Relaxed structures from a DFT study of an O vacancy near the interface of monoclinic HfO2(001) on amorphous SiO2

They can include metastable forms and reference structures, such as a clean host or a free molecule. Learned potentials proposed many of the starting structures, and made any amorphous part.

A periodic cell (Hf50O177Si39, charge +1, net moment 1 μB), relaxed in r2SCAN:
266
Lattice="11.4649 0 0 0.1224 11.5557 0 0 0 26.6217" pbc="T T T"
O 0.532 4.077 0.046
O 10.489 1.842 0.097
O 2.891 8.643 0.094
O 7.94 8.848 0.129
O 3.443 11.315 0.097
O 1.182 6.729 0.203
O 6.135 4.16 0.296
O 2.78 2.287 0.521
O 0.6 9.302 0.532
O 7.457 0.256 0.625
O 9.649 5.303 0.553
Hf 5.684 11.412 0.669
O 5.497 7 0.751
Hf 3.583 6.78 0.918
Hf 10.001 9.021 0.976
Hf 0.776 2.231 1.213
Hf 7.74 4.509 1.232
Hf 9.129 0.798 1.395
Hf 4.715 3.193 1.373
Hf 0.13 5.581 1.566
Hf 2.409 10.102 1.551
O 3.603 4.905 1.743
Hf 6.83 8.005 1.693
O 1.177 0.299 1.775
O 8.303 2.705 1.797
O 5.84 9.736 1.896
O 10.657 7.37 2.028
O 5.474 1.456 2.363
O 10.138 10.698 2.408
O 0.912 3.777 2.536
O 7.759 6.181 2.482
O 3.3 8.345 2.564
O 10.814 1.756 2.736
O 8.625 8.675 2.733
O 6.293 4.043 2.818
O 1.671 6.269 2.819
O 3.85 10.974 2.787
O 3.561 2.869 3.24
O 8.15 0.575 3.283
O 10.353 5.143 3.258
O 1.287 9.747 3.346
O 5.867 7.593 3.508
Hf 0.22 0.012 3.659
Hf 7.145 2.312 3.675
Hf 2.622 4.614 3.689
Hf 9.508 6.981 3.717
Hf 4.828 9.368 3.74
Hf 3.985 1.065 4.027
Hf 1.765 7.891 4.074
Hf 8.68 10.321 4.083
Hf 10.862 3.36 4.151
Hf 6.316 5.697 4.175
O 1.942 0.828 4.386
O 6.666 10.037 4.442
O 8.855 3.054 4.498
O 4.306 5.423 4.473
O 11.254 7.646 4.601
O 5.883 1.329 5.036
O 1.316 3.637 5.102
O 8.215 5.94 5.126
O 10.57 10.534 5.059
O 3.499 8.331 5.199
O 11.15 1.471 5.332
O 4.404 10.74 5.346
O 6.597 3.798 5.386
O 2.045 6.095 5.413
O 8.94 8.383 5.386
O 3.603 2.021 5.921
O 8.298 11.3 5.918
O 10.498 4.386 5.963
O 5.932 6.609 6.054
Hf 1.596 1.739 6.276
Hf 8.48 4.055 6.349
Hf 6.312 10.962 6.285
Hf 3.91 6.341 6.388
Hf 10.765 8.62 6.373
Hf 9.915 0.425 6.712
Hf 5.331 2.742 6.719
Hf 0.77 5.06 6.79
Hf 7.679 7.331 6.798
Hf 3.196 9.69 6.788
O 2.083 11.381 6.963
O 8.975 2.235 7.129
O 4.36 4.525 7.127
O 6.709 9.124 7.102
O 11.331 6.878 7.226
O 10.881 10.266 7.632
O 6.213 1.029 7.66
O 1.651 3.344 7.705
O 8.576 5.647 7.773
O 4.023 7.948 7.775
O 0.117 1.27 7.946
O 4.76 10.507 7.925
O 7.017 3.615 7.996
O 2.447 5.907 8.033
O 9.341 8.191 8.027
O 1.924 9.225 8.375
O 8.836 0.077 8.518
O 4.291 2.429 8.542
O 11.159 4.707 8.621
O 6.674 7.024 8.692
Hf 7.919 1.868 8.913
Hf 1.079 11.088 8.862
Hf 3.326 4.199 8.979
Hf 5.679 8.787 8.961
Hf 10.23 6.508 9.079
Hf 4.711 0.6 9.295
Hf 0.165 2.887 9.374
Hf 2.491 7.539 9.449
Hf 9.379 9.829 9.37
Hf 7.107 5.19 9.453
O 2.705 0.225 9.625
O 7.396 9.53 9.728
O 9.643 2.432 9.866
O 5.097 4.882 9.859
O 0.532 7.082 9.92
O 11.266 10.119 10.192
O 6.598 0.834 10.256
O 2.032 3.162 10.293
O 8.976 5.372 10.407
O 4.436 7.722 10.39
O 0.464 0.979 10.534
O 7.34 3.285 10.542
O 5.141 10.224 10.505
O 2.83 5.597 10.629
O 9.694 7.917 10.716
O 2.12 8.854 11.047
O 4.316 1.601 11.064
O 8.974 10.95 11.137
O 11.263 3.849 11.261
Hf 2.309 1.199 11.522
O 6.719 6.098 11.523
Hf 9.224 3.614 11.606
Hf 4.711 5.908 11.639
Hf 7.064 10.454 11.613
Hf 0.118 8.247 11.705
Hf 6.135 2.185 11.806
Hf 10.759 11.536 11.836
Hf 3.863 9.455 11.895
Hf 1.562 4.584 12.036
O 3.021 11.127 12.326
Hf 8.416 7.018 12.391
O 7.528 8.748 12.367
O 5.003 3.839 12.49
O 1.477 6.897 12.562
O 11.009 9.829 12.698
O 9.644 1.651 12.797
O 2.539 2.875 12.838
O 7.218 0.658 12.881
O 4.015 7.706 12.999
O 0.71 0.656 13.136
O 7.611 3.062 13.054
O 9.366 4.924 13.101
O 5.459 10.499 13.078
O 10.49 7.064 13.157
O 3.285 5.389 13.271
Si 3.993 3.079 13.55
O 4.777 1.576 13.602
Si 2.72 6.885 13.597
Si 8.255 1.696 13.658
O 0.491 4.792 13.655
Si 10.597 5.585 13.948
Si 5.036 0.029 14.248
O 1.605 9.823 14.258
O 8.091 6.927 14.361
Si 0.846 11.295 14.465
O 10.796 11.042 15.038
O 3.867 3.494 15.059
O 2.298 7.403 15.071
O 3.931 11.004 15.079
O 8.209 1.666 15.278
O 6.147 0.234 15.388
O 10.422 5.401 15.546
Si 1.598 8.798 15.534
O 8.947 9.143 15.519
O 1.542 0.421 15.706
Si 8.236 7.684 15.765
O 11.506 8.645 15.921
Si 10.342 9.792 15.986
Si 6.891 1.379 16.24
Si 2.909 11.117 16.313
O 5.996 2.734 16.41
O 6.772 7.854 16.402
Si 4.604 3.581 16.485
O 2.422 9.6 16.69
O 4.781 5.161 16.751
O 9.063 6.943 16.976
Si 10.277 5.884 17.085
O 3.543 2.976 17.529
O 10.232 10.338 17.485
O 3.441 0.324 17.563
O 0.186 6.589 17.57
O 7.202 0.785 17.707
O 4.583 7.711 17.651
Si 6.093 8.319 17.777
Si 4.222 6.146 17.919
O 6.328 9.906 17.855
O 2.645 5.982 18.124
O 10.023 4.725 18.232
Si 3.093 1.689 18.38
O 1.516 1.693 18.694
Si 7.037 11.078 18.717
Si 1.233 6.377 18.778
Si 10.073 10.585 19.061
O 5.016 5.652 19.238
O 6.675 7.7 19.175
O 10.75 0.373 19.448
O 8.476 10.683 19.369
O 1.379 7.728 19.634
O 3.992 1.728 19.704
Si 10.728 4.397 19.692
O 0.674 5.194 19.727
Si 0.392 1.473 19.846
O 10.769 9.375 19.893
O 5.949 11.368 19.876
O 11.028 2.843 19.969
Si 6.169 6.435 20.047
O 7.414 5.466 20.336
Si 0.749 8.927 20.487
O 1.828 10.148 20.458
Si 4.832 0.78 20.696
O 9.823 4.867 20.955
O 1.188 1.022 21.21
O 5.862 1.701 21.521
O 5.482 6.823 21.476
O 3.686 0.002 21.576
Si 8.351 5.013 21.571
Si 2.201 11.257 21.594
O 5.237 4.188 21.971
O 0.561 8.489 22.044
O 7.767 3.591 22.157
Si 6.264 2.998 22.369
Si 5.043 5.693 22.548
O 8.311 6.175 22.73
O 1.711 10.624 23.033
O 3.546 5.814 23.084
Si 0.752 9.337 23.405
O 6.062 2.485 23.907
O 5.993 5.816 23.858
Si 7.386 6.582 24.013
O 10.776 9.796 23.962
O 10.125 0.692 24.329
O 7.115 8.148 24.281
O 11.245 2.978 24.405
O 1.698 4.704 24.359
Si 3.218 5.175 24.541
O 8.278 10.403 24.511
O 3.529 1.42 24.587
O 1.341 8.409 24.598
O 10.688 5.489 24.766
Si 9.809 10.756 24.803
Si 4.804 2.427 24.893
O 4.119 3.88 24.943
Si 0.327 4.356 25.055
Si 11.09 1.607 25.196
Si 7.273 9.403 25.303
O 8.123 6.007 25.353
O 1.123 1.066 25.679
O 3.467 6.232 25.685
O 5.939 10.19 25.725
Si 9.675 6.206 25.79
Si 2.758 1.085 25.975
O 10.133 7.715 26.023
Si 1.391 8.215 26.193
O 5.213 1.822 26.367
O 9.981 10.763 26.427

A periodic cell (Hf50O177Si39, charge +2), relaxed in r2SCAN:
266
Lattice="11.4649 0 0 0.1224 11.5557 0 0 0 26.6217" pbc="T T T"
O 0.532 4.066 0.034
O 10.489 1.841 0.087
O 2.902 8.622 0.103
O 7.943 8.848 0.147
O 3.441 11.302 0.098
O 1.178 6.717 0.185
O 6.126 4.138 0.284
O 2.783 2.27 0.521
O 0.614 9.293 0.527
O 7.464 0.253 0.625
O 9.654 5.305 0.576
Hf 5.694 11.41 0.648
O 5.525 6.968 0.778
Hf 3.603 6.754 0.9
Hf 10.015 9.021 0.976
Hf 0.777 2.222 1.199
Hf 7.723 4.519 1.223
Hf 9.135 0.806 1.386
Hf 4.713 3.173 1.353
Hf 0.127 5.568 1.539
Hf 2.412 10.1 1.541
O 3.609 4.88 1.73
Hf 6.838 8.011 1.706
O 1.172 0.286 1.773
O 8.302 2.719 1.786
O 5.827 9.736 1.905
O 10.711 7.389 2.074
O 5.478 1.451 2.363
O 10.141 10.704 2.414
O 0.908 3.777 2.524
O 7.78 6.192 2.503
O 3.315 8.335 2.566
O 10.819 1.755 2.731
O 8.644 8.671 2.74
O 6.292 4.056 2.81
O 1.709 6.245 2.756
O 3.838 10.969 2.803
O 3.57 2.859 3.243
O 8.158 0.588 3.281
O 10.386 5.166 3.281
O 1.29 9.735 3.355
O 5.858 7.604 3.526
Hf 0.224 0.006 3.653
Hf 7.142 2.321 3.664
Hf 2.627 4.586 3.673
Hf 9.524 6.982 3.722
Hf 4.827 9.379 3.735
Hf 3.993 1.06 4.03
Hf 1.756 7.831 3.971
Hf 10.861 3.355 4.145
Hf 8.687 10.338 4.066
Hf 6.309 5.697 4.173
O 1.944 0.829 4.379
O 6.678 10.053 4.428
O 8.853 3.065 4.491
O 4.284 5.447 4.46
O 11.297 7.736 4.676
O 5.893 1.337 5.037
O 1.316 3.623 5.096
O 8.201 5.943 5.133
O 10.586 10.509 5.075
O 3.299 8.399 5.248
O 11.146 1.468 5.327
O 6.587 3.81 5.381
O 2.011 6.097 5.377
O 8.896 8.372 5.391
O 4.442 10.733 5.358
O 3.605 2 5.93
O 8.322 11.296 5.911
O 10.493 4.387 5.959
O 5.891 6.618 6.049
Hf 1.595 1.74 6.268
Hf 8.475 4.057 6.347
Hf 6.351 10.97 6.286
Hf 3.874 6.341 6.384
Hf 10.621 8.629 6.419
Hf 9.922 0.439 6.722
Hf 5.334 2.745 6.719
Hf 0.753 5.067 6.787
Hf 7.628 7.308 6.808
Hf 3.29 9.745 6.85
O 2.055 11.335 6.918
O 8.98 2.238 7.128
O 4.34 4.529 7.108
O 6.7 9.123 7.103
O 11.306 6.902 7.222
O 10.86 10.254 7.64
O 6.219 1.035 7.66
O 1.638 3.347 7.694
O 8.566 5.643 7.774
O 4.044 7.953 7.783
O 0.134 1.248 7.943
O 7.012 3.612 7.994
O 2.433 5.916 8.007
O 9.291 8.193 8.028
O 4.8 10.519 7.951
O 1.873 9.179 8.267
O 8.832 0.08 8.518
O 4.294 2.439 8.541
O 11.158 4.713 8.617
O 6.667 7.016 8.698
Hf 7.919 1.872 8.92
Hf 1.079 11.066 8.86
Hf 3.321 4.205 8.973
Hf 5.69 8.777 8.991
Hf 10.221 6.505 9.087
Hf 4.719 0.621 9.312
Hf 0.165 2.886 9.374
Hf 2.485 7.537 9.445
Hf 9.367 9.837 9.397
Hf 7.106 5.18 9.466
O 2.708 0.211 9.596
O 7.396 9.529 9.745
O 9.646 2.432 9.863
O 5.091 4.881 9.854
O 0.527 7.081 9.913
O 11.266 10.122 10.188
O 6.6 0.843 10.264
O 2.036 3.163 10.282
O 8.98 5.369 10.404
O 4.436 7.722 10.392
O 0.467 0.977 10.528
O 7.343 3.287 10.546
O 5.144 10.227 10.516
O 2.823 5.608 10.607
O 9.691 7.926 10.705
O 2.123 8.882 10.992
O 4.311 1.606 11.065
O 8.974 10.958 11.142
O 11.269 3.842 11.257
Hf 2.303 1.207 11.524
O 6.717 6.098 11.52
Hf 9.229 3.612 11.616
Hf 4.709 5.91 11.639
Hf 7.06 10.462 11.635
Hf 0.113 8.255 11.698
Hf 6.135 2.192 11.822
Hf 10.763 11.55 11.845
Hf 3.86 9.462 11.898
Hf 1.563 4.593 12.033
O 3.01 11.131 12.311
Hf 8.41 7.021 12.411
O 7.528 8.755 12.376
O 4.998 3.844 12.489
O 1.485 6.924 12.544
O 11.01 9.836 12.689
O 9.644 1.66 12.8
O 2.538 2.881 12.833
O 7.221 0.665 12.887
O 4.015 7.712 12.994
O 0.714 0.663 13.137
O 7.613 3.067 13.058
O 9.371 4.929 13.099
O 10.487 7.073 13.148
O 5.45 10.511 13.081
O 3.277 5.399 13.254
O 4.776 1.583 13.602
Si 3.99 3.086 13.555
O 0.496 4.815 13.643
Si 2.717 6.896 13.593
Si 8.258 1.701 13.67
Si 10.598 5.598 13.952
Si 5.033 0.036 14.26
O 1.604 9.829 14.253
O 8.093 6.926 14.368
Si 0.847 11.3 14.47
O 10.791 11.046 15.025
O 3.867 3.515 15.057
O 2.291 7.407 15.065
O 3.922 11.017 15.079
O 8.212 1.67 15.286
O 6.15 0.238 15.388
O 10.428 5.41 15.545
Si 1.594 8.803 15.533
O 8.944 9.146 15.513
O 1.536 0.423 15.713
Si 8.239 7.689 15.776
O 11.502 8.651 15.914
Si 10.338 9.799 15.984
Si 6.89 1.383 16.249
Si 2.905 11.121 16.322
O 5.994 2.738 16.403
O 6.774 7.851 16.407
Si 4.604 3.587 16.489
O 2.422 9.601 16.688
O 4.788 5.164 16.76
O 9.073 6.95 16.978
Si 10.286 5.889 17.09
O 3.541 2.973 17.523
O 10.23 10.348 17.479
O 3.44 0.323 17.57
O 0.199 6.59 17.566
O 7.198 0.79 17.714
O 4.587 7.714 17.659
Si 6.096 8.322 17.783
O 6.333 9.909 17.849
Si 4.23 6.148 17.93
O 2.654 5.98 18.131
O 10.028 4.731 18.235
Si 3.095 1.692 18.385
O 1.519 1.696 18.7
Si 7.037 11.078 18.72
Si 1.241 6.378 18.78
Si 10.074 10.588 19.06
O 5.028 5.657 19.248
O 6.684 7.707 19.18
O 10.752 0.374 19.448
O 8.478 10.685 19.369
O 1.385 7.731 19.634
O 3.999 1.732 19.704
Si 10.734 4.4 19.695
O 0.679 5.196 19.729
Si 0.392 1.475 19.849
O 10.772 9.375 19.885
O 5.946 11.359 19.876
O 11.028 2.845 19.971
Si 6.182 6.442 20.053
O 7.428 5.475 20.349
Si 0.75 8.929 20.482
O 1.827 10.15 20.46
Si 4.833 0.776 20.694
O 9.834 4.87 20.964
O 1.186 1.025 21.215
O 5.868 1.692 21.521
O 5.497 6.825 21.487
O 3.685 0.005 21.579
Si 8.363 5.006 21.578
Si 2.2 11.261 21.594
O 5.248 4.183 21.966
O 0.558 8.491 22.042
O 7.776 3.582 22.156
Si 6.273 2.99 22.36
Si 5.051 5.686 22.543
O 8.32 6.151 22.759
O 1.71 10.627 23.036
O 3.551 5.801 23.074
Si 0.76 9.334 23.401
O 6.064 2.482 23.902
O 5.987 5.802 23.868
Si 7.384 6.557 24.028
O 10.787 9.779 23.984
O 10.126 0.68 24.328
O 7.126 8.124 24.302
O 11.254 2.969 24.391
O 1.692 4.72 24.354
Si 3.221 5.163 24.527
O 8.284 10.39 24.521
O 3.528 1.399 24.58
O 1.359 8.404 24.593
O 10.672 5.475 24.773
Si 9.815 10.745 24.806
Si 4.801 2.413 24.876
O 4.101 3.858 24.945
Si 0.324 4.35 25.042
Si 11.092 1.602 25.184
Si 7.282 9.387 25.308
O 8.109 5.984 25.385
O 1.121 1.062 25.685
O 3.486 6.217 25.677
O 5.944 10.171 25.73
Si 9.665 6.192 25.8
Si 2.759 1.072 25.967
O 10.126 7.698 26.05
Si 1.405 8.203 26.183
O 5.21 1.801 26.355
O 9.987 10.759 26.436

A periodic cell (Hf50O177Si39), relaxed in r2SCAN:
266
Lattice="11.4649 0 0 0.1224 11.5557 0 0 0 26.6217" pbc="T T T"
O 10.493 1.84 0.107
O 0.536 4.082 0.058
O 2.884 8.648 0.083
O 7.943 8.845 0.123
O 3.45 11.322 0.086
O 1.175 6.734 0.205
O 6.155 4.167 0.304
O 2.78 2.296 0.518
O 9.65 5.303 0.546
O 0.594 9.31 0.522
O 7.455 0.259 0.627
Hf 5.681 11.413 0.696
O 5.474 7.016 0.754
Hf 3.562 6.791 0.953
Hf 10 9.022 0.985
Hf 0.781 2.232 1.228
Hf 7.76 4.5 1.249
Hf 9.128 0.791 1.409
Hf 4.729 3.202 1.388
Hf 2.415 10.102 1.545
Hf 0.142 5.589 1.592
Hf 6.832 7.994 1.691
O 1.188 0.309 1.774
O 8.313 2.695 1.811
O 3.616 4.908 1.751
O 5.869 9.738 1.898
O 10.644 7.365 2.018
O 5.482 1.457 2.364
O 10.138 10.692 2.407
O 0.915 3.772 2.549
O 7.761 6.174 2.478
O 3.313 8.366 2.551
O 10.816 1.748 2.744
O 8.622 8.674 2.734
O 6.301 4.032 2.826
O 1.682 6.271 2.826
O 3.87 10.983 2.762
O 3.56 2.867 3.239
O 8.146 0.562 3.291
O 10.348 5.135 3.257
O 1.279 9.749 3.303
O 5.883 7.586 3.502
Hf 0.22 0.004 3.666
Hf 7.145 2.3 3.689
Hf 2.622 4.627 3.703
Hf 9.509 6.987 3.729
Hf 4.834 9.363 3.741
Hf 3.978 1.061 4.029
Hf 1.771 7.944 4.129
Hf 8.671 10.306 4.108
Hf 10.863 3.356 4.158
Hf 6.325 5.698 4.181
O 1.94 0.818 4.391
O 8.858 3.045 4.506
O 4.327 5.404 4.475
O 6.657 10.026 4.461
O 11.26 7.612 4.575
O 5.869 1.318 5.036
O 1.312 3.629 5.105
O 8.229 5.935 5.127
O 10.556 10.552 5.052
O 3.596 8.276 5.16
O 11.149 1.469 5.34
O 4.364 10.724 5.34
O 6.603 3.785 5.389
O 2.069 6.059 5.416
O 8.978 8.384 5.384
O 3.597 2.03 5.919
O 8.276 11.3 5.931
O 10.501 4.381 5.968
O 5.957 6.601 6.059
Hf 1.591 1.737 6.282
Hf 10.902 8.625 6.347
Hf 6.266 10.953 6.298
Hf 8.482 4.055 6.352
Hf 3.927 6.346 6.381
Hf 9.9 0.415 6.708
Hf 5.324 2.744 6.718
Hf 3.046 9.624 6.708
Hf 0.779 5.056 6.789
Hf 7.717 7.348 6.795
O 2.091 11.406 6.994
O 8.971 2.236 7.134
O 4.366 4.527 7.137
O 6.724 9.121 7.1
O 11.332 6.862 7.232
O 10.88 10.278 7.634
O 6.214 1.043 7.657
O 1.654 3.344 7.713
O 8.58 5.646 7.778
O 3.988 7.958 7.757
O 4.78 10.515 7.925
O 0.104 1.283 7.952
O 7.015 3.624 7.998
O 2.447 5.902 8.042
O 9.35 8.182 8.055
O 1.92 9.245 8.42
O 8.828 0.078 8.524
O 4.283 2.424 8.544
O 11.155 4.703 8.625
O 6.664 7.029 8.684
Hf 7.91 1.869 8.907
Hf 5.66 8.805 8.93
Hf 1.073 11.1 8.865
Hf 3.322 4.197 8.978
Hf 10.229 6.51 9.076
Hf 4.705 0.583 9.277
Hf 0.158 2.888 9.373
Hf 7.1 5.204 9.44
Hf 2.485 7.542 9.44
Hf 9.371 9.824 9.356
O 2.7 0.228 9.644
O 7.386 9.527 9.727
O 9.636 2.433 9.873
O 5.093 4.886 9.86
O 0.527 7.086 9.925
O 11.254 10.118 10.197
O 6.59 0.83 10.251
O 2.024 3.162 10.302
O 8.964 5.377 10.412
O 4.422 7.723 10.381
O 0.457 0.98 10.54
O 7.33 3.286 10.538
O 5.132 10.223 10.507
O 2.823 5.593 10.634
O 9.688 7.912 10.737
O 4.312 1.597 11.07
O 2.109 8.852 11.064
O 8.964 10.945 11.141
O 11.254 3.857 11.266
Hf 2.31 1.197 11.52
O 6.711 6.107 11.524
Hf 9.213 3.619 11.598
Hf 4.705 5.915 11.629
Hf 7.056 10.448 11.603
Hf 0.112 8.25 11.705
Hf 6.126 2.184 11.793
Hf 10.748 11.532 11.829
Hf 3.849 9.458 11.889
Hf 1.555 4.582 12.032
O 3.017 11.131 12.347
Hf 8.414 7.02 12.379
O 7.522 8.747 12.375
O 4.998 3.839 12.485
O 1.467 6.894 12.565
O 11.006 9.833 12.708
O 9.635 1.648 12.798
O 2.532 2.875 12.844
O 7.204 0.659 12.879
O 4.006 7.714 13.002
O 0.696 0.658 13.14
O 7.602 3.064 13.051
O 9.361 4.923 13.103
O 5.453 10.494 13.081
O 10.486 7.067 13.172
O 3.284 5.393 13.27
Si 3.99 3.081 13.542
O 4.769 1.577 13.612
Si 8.244 1.696 13.648
Si 2.714 6.886 13.591
O 0.489 4.79 13.662
Si 10.594 5.583 13.945
Si 5.027 0.027 14.243
O 1.596 9.82 14.263
O 8.083 6.924 14.362
Si 0.834 11.291 14.46
O 10.788 11.038 15.048
O 3.874 3.511 15.051
O 2.292 7.399 15.072
O 3.927 11.001 15.086
O 8.198 1.666 15.272
O 6.136 0.228 15.389
O 10.417 5.394 15.548
Si 1.59 8.792 15.532
O 8.937 9.139 15.534
O 1.531 0.415 15.706
Si 8.227 7.678 15.763
O 11.499 8.638 15.926
Si 10.337 9.786 15.989
Si 6.883 1.375 16.232
Si 2.898 11.11 16.31
O 5.988 2.728 16.419
O 6.765 7.851 16.409
Si 4.597 3.577 16.481
O 2.413 9.593 16.692
O 4.778 5.154 16.769
O 9.05 6.934 16.979
Si 10.266 5.878 17.081
O 3.523 2.966 17.512
O 10.232 10.333 17.491
O 3.421 0.312 17.571
O 0.171 6.587 17.575
O 7.2 0.781 17.702
O 4.572 7.708 17.653
Si 6.082 8.318 17.779
Si 4.211 6.144 17.925
O 6.312 9.906 17.86
O 2.633 5.98 18.125
O 10.016 4.717 18.23
Si 3.079 1.685 18.373
O 1.503 1.696 18.695
Si 7.029 11.08 18.714
Si 1.22 6.377 18.779
Si 10.065 10.584 19.063
O 6.659 7.704 19.182
O 4.994 5.66 19.253
O 8.467 10.68 19.368
O 10.736 0.375 19.453
O 1.369 7.729 19.633
O 3.982 1.735 19.695
Si 10.717 4.397 19.692
O 0.664 5.194 19.73
Si 0.382 1.473 19.849
O 10.761 9.377 19.899
O 5.947 11.381 19.875
O 11.019 2.844 19.976
Si 6.154 6.441 20.056
O 7.4 5.469 20.332
Si 0.742 8.928 20.49
O 1.821 10.149 20.454
Si 4.824 0.792 20.691
O 9.81 4.872 20.949
O 1.18 1.021 21.21
O 5.848 1.72 21.514
O 5.473 6.832 21.486
O 3.679 0.007 21.568
Si 8.339 5.023 21.57
Si 2.195 11.257 21.594
O 5.228 4.202 21.981
O 0.557 8.49 22.045
O 7.756 3.601 22.156
Si 6.253 3.009 22.376
Si 5.038 5.705 22.566
O 8.304 6.194 22.716
O 1.711 10.621 23.029
O 3.544 5.832 23.105
Si 0.746 9.337 23.409
O 6.062 2.486 23.907
O 6.001 5.826 23.862
Si 7.392 6.601 24.013
O 10.771 9.808 23.952
O 10.126 0.699 24.333
O 7.11 8.164 24.275
O 11.242 2.983 24.418
O 1.706 4.691 24.366
O 8.276 10.411 24.508
O 3.532 1.436 24.589
Si 3.218 5.183 24.564
O 1.333 8.406 24.594
O 10.702 5.496 24.767
Si 9.806 10.763 24.808
Si 4.809 2.437 24.905
O 4.137 3.895 24.942
Si 0.332 4.358 25.071
Si 11.092 1.61 25.208
O 8.138 6.021 25.337
Si 7.271 9.415 25.311
O 1.127 1.063 25.669
O 3.456 6.236 25.708
O 5.939 10.2 25.731
Si 9.686 6.213 25.793
Si 2.76 1.094 25.977
O 10.14 7.724 26.014
Si 1.383 8.217 26.194
O 5.218 1.834 26.375
O 9.979 10.765 26.426
